Relaxed surfaces of HfSO (P4/nmm)

Miller indices refer to the conventional cell with roughly a = 3.6 Å, c = 6.4 Å. A slab's termination, or an adsorbate's site, needn't be the most stable one. Unless it was free, the lattice is the bulk crystal's, which may come from another functional.

A (001) slab (4 Hf, 4 O and 4 S atoms), relaxed in r2SCAN:
12
Lattice="3.5683 0 0 0 3.5683 0 0 0 26.0688" pbc="T T F"
S 2.676 2.676 7.384
Hf 0.892 0.892 8.621
O 2.676 0.892 9.859
O 0.892 2.676 9.859
Hf 2.676 2.676 11.101
S 0.892 0.892 12.215
S 2.676 2.676 13.854
Hf 0.892 0.892 14.968
O 2.676 0.892 16.21
O 0.892 2.676 16.21
Hf 2.676 2.676 17.448
S 0.892 0.892 18.685
